Relaxed surfaces of YMnCo4 (P-6m2)

Miller indices refer to the conventional cell with roughly a = 5.0 Å, c = 4.0 Å. A slab's termination, or an adsorbate's site, needn't be the most stable one. Unless it was free, the lattice is the bulk crystal's, which may come from another functional.

A (10-10) slab (12 Co, 3 Mn and 3 Y atoms, net moment 29.7 μB), relaxed in r2SCAN with the first 6 atoms held:
18
Lattice="3.9295 0 0 0 5.0156 0 0 0 26.8831" pbc="T T F"
Mn 0 0 11.994
Co 1.965 1.275 12.73
Co 1.965 3.741 12.73
Co 0 2.508 13.442
Y 0 0 14.889
Co 1.965 2.508 14.865
Mn 0 2.508 7.492
Co 1.965 1.226 8.443
Co 1.965 3.789 8.443
Co 0 0 8.973
Y 0 2.508 10.497
Co 1.965 0 10.56
Mn 0 2.508 16.35
Co 1.965 1.258 17.073
Co 1.965 3.758 17.073
Co 0 0 17.796
Co 1.965 0 19.048
Y 0 2.508 19.205

A (10-10) slab (12 Co, 3 Mn and 3 Y atoms, net moment 29.1 μB), relaxed in r2SCAN with the first 6 atoms held:
18
Lattice="3.9295 0 0 0 5.0156 0 0 0 26.9071" pbc="T T F"
Y 0 0 12.018
Co 1.965 2.508 11.994
Mn 0 2.508 13.466
Co 1.965 1.233 14.201
Co 1.965 3.782 14.201
Co 0 0 14.913
Y 0 2.508 7.688
Co 1.965 0 7.863
Mn 0 0 9.176
Co 1.965 1.29 9.863
Co 1.965 3.726 9.863
Co 0 2.508 10.533
Co 1.965 0 16.35
Y 0 2.508 16.379
Mn 0 0 18.043
Co 1.965 1.328 18.391
Co 1.965 3.687 18.391
Co 0 2.508 19.09

A (11-21) slab (40 Co, 10 Mn and 10 Y atoms, net moment 99.2 μB), relaxed in r2SCAN:
60
Lattice="8.6874 0 0 0 9.3231 0 0 0 25.8699" pbc="T T F"
Co 8.614 9.275 7.885
Mn 5.612 2.787 8.52
Mn 1.381 7.31 8.48
Y 0.022 2.706 8.699
Y 4.405 7.265 8.723
Co 2.046 0.396 8.814
Co 6.556 0.406 8.803
Co 2.322 4.996 8.833
Co 6.643 5.145 8.85
Co 2.896 2.756 8.923
Co 7.31 7.483 8.865
Co 4.315 1.025 9.694
Co 0.033 5.726 9.75
Co 2.187 6.381 10.743
Co 2.187 1.706 10.839
Co 6.497 1.771 10.786
Co 7.26 4.049 10.801
Co 6.509 6.399 10.817
Y 0.026 8.7 10.832
Co 2.934 8.692 10.777
Mn 5.763 8.719 10.85
Mn 1.437 4.029 10.852
Y 4.36 3.993 10.891
Co 8.65 2.379 11.869
Co 4.303 7.05 11.878
Mn 1.439 0.724 12.943
Y 4.329 0.722 12.95
Co 7.225 0.734 12.929
Co 6.521 3.051 12.883
Co 2.881 5.397 12.941
Mn 5.782 5.408 12.926
Y 8.673 5.41 12.92
Co 2.184 7.697 12.881
Co 2.178 3.081 12.987
Co 6.528 7.758 12.989
Co 4.307 3.753 14.001
Co 8.647 8.405 13.992
Y 0.016 2.139 14.979
Mn 5.78 2.103 15.018
Co 6.53 4.425 15.031
Mn 1.42 6.735 15.02
Y 4.37 6.754 15.038
Co 2.916 2.083 15.069
Co 2.154 4.361 15.084
Co 7.277 6.763 15.093
Co 2.166 9.056 15.053
Co 6.53 9.074 15.127
Co 4.377 0.406 16.119
Co 8.659 5.106 16.176
Co 7.24 3.376 16.947
Co 2.3 0.986 17.02
Co 6.666 1.136 17.037
Co 2.966 7.972 17.005
Co 2.213 5.726 17.067
Co 6.39 5.736 17.056
Y 0.061 8.19 17.147
Y 4.365 3.426 17.171
Mn 1.269 3.345 17.35
Mn 5.725 8.145 17.39
Co 4.27 6.18 17.985

A (11-20) slab (20 Co, 5 Mn and 5 Y atoms, net moment 48.7 μB), relaxed in r2SCAN with the first 12 atoms held:
30
Lattice="3.9295 0 0 0 8.6874 0 0 0 26.606" pbc="T T F"
Co 1.965 2.184 11.432
Co 1.965 6.527 11.391
Y 0 0 12.666
Co 0 2.896 12.666
Co 1.965 4.32 12.666
Mn 0 5.792 12.666
Co 1.965 2.184 13.899
Co 1.965 6.527 13.94
Mn 0 1.448 15.173
Y 0 4.344 15.173
Co 0 7.239 15.173
Co 1.965 8.663 15.173
Mn 0 5.643 7.37
Y 0 8.657 7.721
Co 0 2.922 7.901
Co 1.965 4.257 7.972
Co 1.965 6.463 8.795
Co 1.965 2.042 8.877
Co 0 7.23 10.132
Co 1.965 8.597 10.131
Mn 0 1.424 10.16
Y 0 4.37 10.155
Co 1.965 2.118 16.428
Co 1.965 6.544 16.497
Co 1.965 4.359 17.503
Co 0 2.949 17.591
Y 0 0.039 17.718
Mn 0 5.647 17.876
Co 1.965 2.41 18.733
Co 1.965 6.72 18.75

A (10-11) slab (16 Co, 4 Mn and 4 Y atoms, net moment 39.6 μB), relaxed in r2SCAN with the first 8 atoms held:
24
Lattice="5.0156 0 0 2.5078 5.8573 0 0 0 25.9928" pbc="T T F"
Co 2.508 3.972 11.034
Co 5.016 0.489 11.535
Co 1.233 2.335 12.515
Co 3.782 2.335 12.515
Y 5.016 5.272 12.507
Mn 2.508 4.199 13.478
Co 5.016 0.751 13.948
Co 5.016 3.125 14.449
Mn 5.016 4.649 7.53
Co 2.508 1.386 8.232
Co 2.508 3.644 8.726
Co 3.744 5.552 9.509
Co 6.287 5.552 9.509
Y 5.016 2.684 9.697
Mn 2.508 1.545 10.578
Y 2.508 2.062 15.396
Co 3.793 4.945 15.449
Co 6.239 4.945 15.449
Mn 5.016 0.963 16.389
Co 5.016 3.409 16.993
Co 2.508 0.052 17.301
Co 1.251 1.79 18.227
Co 3.765 1.79 18.227
Y 2.508 4.565 18.225

A (20-21) slab (24 Co, 6 Mn and 6 Y atoms, net moment 59.3 μB), relaxed in r2SCAN with the first 14 atoms held:
36
Lattice="5.0156 0 0 2.5078 8.9795 0 0 0 26.0713" pbc="T T F"
Y 2.508 1.338 10.818
Co 5.016 5.477 11.452
Co 5.016 3.069 11.747
Co 3.782 7.541 11.779
Co 6.249 7.541 11.779
Mn 5.016 0.638 12.085
Y 2.508 4.777 12.719
Co 5.016 8.917 13.352
Co 5.016 6.508 13.648
Co 1.275 2.001 13.68
Co 3.741 2.001 13.68
Mn 5.016 4.077 13.986
Y 2.508 8.216 14.62
Co 2.508 3.376 15.253
Co 2.508 7.434 7.946
Co 1.277 0.509 8.126
Co 3.737 0.508 8.126
Mn 2.508 2.632 8.135
Co 2.508 5.137 8.096
Y 5.015 6.813 8.886
Co 5.016 2.044 9.428
Co 1.226 4.045 9.83
Co 3.79 4.045 9.83
Co 2.508 8.571 9.913
Mn 2.508 6.136 10.223
Co 3.756 5.457 15.55
Co 6.275 5.457 15.55
Co 2.508 1.004 15.634
Mn 5.016 7.539 15.873
Y 5.016 2.57 16.473
Co 2.507 6.873 17.057
Co 2.509 4.496 17.322
Co 3.733 8.879 17.43
Co 6.298 8.879 17.43
Mn 2.508 2.047 18.011
Y 5.016 5.964 18.216

A (30-31) slab (32 Co, 8 Mn and 8 Y atoms, net moment 79.2 μB), relaxed in r2SCAN with the first 18 atoms held:
48
Lattice="5.0156 0 0 2.5078 12.5632 0 0 0 25.5232" pbc="T T F"
Co 2.508 1.184 11.069
Co 1.275 3.274 11.08
Co 3.741 3.274 11.08
Mn 5.016 5.372 11.069
Y 2.508 9.56 11.069
Co 5.016 11.411 11.726
Y 5.016 0.684 12.428
Co 2.508 4.871 12.428
Co 3.741 6.961 12.439
Co 6.29 6.961 12.439
Mn 5.016 9.059 12.428
Co 2.508 2.535 13.084
Mn 2.508 0.183 13.786
Y 5.016 4.371 13.786
Co 2.508 8.558 13.786
Co 3.741 10.648 13.797
Co 6.29 10.648 13.797
Co 2.508 6.223 14.443
Co 5.016 0.415 7.932
Mn 2.508 10.453 8.206
Y 2.508 2.265 8.397
Co 3.732 8.324 8.518
Co 6.299 8.324 8.518
Co 5.016 6.249 8.578
Co 5.016 3.966 9.061
Co 5.016 10.051 9.579
Y 2.508 5.844 9.681
Co 3.805 12.125 9.664
Co 6.226 12.125 9.664
Mn 5.016 1.686 9.805
Co 5.016 7.708 10.407
Co 1.253 1.775 15.13
Co 3.763 1.775 15.13
Mn 2.508 3.88 15.122
Y 5.016 7.966 15.164
Co 2.508 12.25 15.157
Co 2.508 9.917 15.855
Co 5.016 3.364 16.402
Y 5.016 11.695 16.467
Co 1.234 5.36 16.567
Co 3.782 5.36 16.567
Mn 2.508 7.423 16.706
Co 5.016 1.112 17.055
Co 3.88 9.267 17.619
Co 6.151 9.267 17.619
Y 2.508 2.779 17.732
Co 5.016 7.072 17.72
Mn 2.508 11.372 18.103

A (21-30) slab (28 Co, 7 Mn and 7 Y atoms, net moment 69.3 μB), relaxed in r2SCAN with the first 15 atoms held:
42
Lattice="3.9295 0 0 0 13.2701 0 0 0 26.2631" pbc="T T F"
Co 1.965 5.19 11.212
Co 1.965 11.856 11.184
Co 0 3.791 11.481
Y 0 0.948 12.028
Co 1.965 7.599 12.046
Mn 0 11.374 12.575
Co 1.965 3.325 12.826
Co 1.965 9.929 12.853
Co 0 8.531 13.123
Y 0 5.687 13.67
Co 1.965 12.338 13.688
Mn 0 2.844 14.217
Co 1.965 1.398 14.495
Co 1.965 8.065 14.468
Co 0 0 14.764
Mn 0 10.493 7.462
Co 1.965 2.511 8.087
Co 1.965 9.073 8.254
Co 0 7.759 8.401
Y 0 4.766 8.71
Co 1.965 11.36 8.803
Mn 0 1.788 9.233
Co 1.965 7.023 9.525
Co 1.965 0.385 9.559
Co 0 12.354 9.744
Co 1.965 2.858 10.34
Y 0 9.516 10.387
Mn 0 6.634 10.918
Co 1.965 3.776 15.3
Y 0 10.439 15.304
Mn 0 7.599 15.849
Co 1.965 6.175 16.11
Co 1.965 12.783 16.218
Co 0 4.753 16.405
Y 0 1.911 17
Co 1.965 8.433 17.057
Co 1.965 10.779 17.533
Co 1.965 4.353 17.583
Mn 0 12.193 17.749
Co 0 9.462 17.825
Co 1.965 0.146 18.383
Y 0 6.592 18.483

A (21-32) slab (36 Co, 9 Mn and 9 Y atoms, net moment 89.6 μB), relaxed in r2SCAN with the first 18 atoms held:
54
Lattice="6.3716 0 0 1.5249 10.665 0 0 0 26.2323" pbc="T T F"
Mn 5.473 10.1 11.429
Co 1.733 0.476 11.622
Co 5.714 5.823 11.643
Co 5.922 1.512 11.849
Y 1.525 3.589 12.269
Co 4.711 3.569 12.283
Mn 3.499 5.665 12.689
Co 3.74 1.388 12.903
Co 1.284 6.706 12.882
Co 5.473 7.742 13.109
Co 4.261 9.799 13.543
Y 7.447 9.818 13.529
Mn 1.525 1.23 13.949
Co 5.681 2.27 14.142
Co 3.291 7.618 14.163
Co 3.499 3.306 14.369
Co 2.287 5.363 14.803
Y 5.473 5.383 14.789
Mn 2.042 1.842 7.557
Co 3.926 8.237 7.947
Co 6.153 3.087 7.978
Co 3.968 4.03 8.257
Y 5.91 6.265 8.506
Co 2.845 6.287 8.62
Mn 1.564 8.561 8.647
Co 1.775 3.955 9.023
Co 5.545 9.224 9.202
Co 3.494 10.378 9.306
Co 0.741 1.719 9.705
Y 3.917 1.754 9.803
Mn 5.919 3.875 10.172
Co 3.697 4.884 10.374
Co 7.67 10.26 10.368
Co 1.506 5.909 10.557
Co 6.703 8.016 10.941
Y 3.434 8.05 11.007
Mn 1.085 7.462 15.227
Co 1.349 3.196 15.402
Co 5.194 8.515 15.479
Co 3.026 9.502 15.656
Co 0.288 0.948 16.05
Y 3.515 0.937 15.995
Mn 5.488 3.071 16.443
Co 7.144 9.364 16.731
Co 3.25 4.132 16.768
Co 0.995 5.096 16.793
Y 3.089 7.055 17.323
Co 6.176 7.219 17.301
Co 2.624 10.308 17.781
Co 5.365 5.056 17.864
Co 5.355 0.906 18.01
Mn 5.026 9.426 17.976
Y 1.235 2.681 18.37
Co 4.249 2.893 18.417

A (21-31) slab (28 Co, 7 Mn and 7 Y atoms, net moment 69.8 μB), relaxed in r2SCAN with the first 14 atoms held:
42
Lattice="6.3716 0 0 2.8726 8.8695 0 0 0 25.4032" pbc="T T F"
Co 4.606 2.313 10.949
Co 2.423 1.279 11.185
Co 2.664 3.639 11.694
Co 4.084 8.102 11.669
Y 7.27 8.091 11.69
Mn 2.873 6.033 12.195
Co 7.029 5.01 12.464
Co 4.847 3.976 12.7
Co 3.635 1.93 13.184
Y 6.821 1.918 13.204
Co 5.088 6.336 13.209
Mn 5.296 8.73 13.709
Co 3.081 7.707 13.979
Co 7.27 6.673 14.214
Mn 4.689 6.954 7.579
Co 2.378 5.883 8.034
Co 6.664 4.739 8.397
Y 2.462 2.753 8.688
Co 5.545 2.781 8.807
Co 6.86 7.078 8.776
Mn 4.487 0.541 8.988
Co 5.047 8.54 9.446
Co 2.84 7.525 9.582
Co 6.634 0.949 10.158
Co 8.04 5.373 10.171
Y 4.804 5.476 10.203
Mn 6.826 3.354 10.709
Co 4.66 0.114 14.734
Co 6.088 4.644 14.749
Y 2.844 4.651 14.757
Mn 4.84 2.536 15.197
Co 2.664 1.503 15.476
Co 0.45 0.51 15.646
Co 7.005 2.902 16.248
Y 5.23 7.269 16.238
Co 8.543 7.245 16.276
Co 4.992 4.17 16.938
Mn 7.28 5.213 17.029
Co 2.891 3.203 17.094
Co 1.641 1.187 17.51
Co 3.292 5.62 17.537
Y 4.831 0.916 17.586
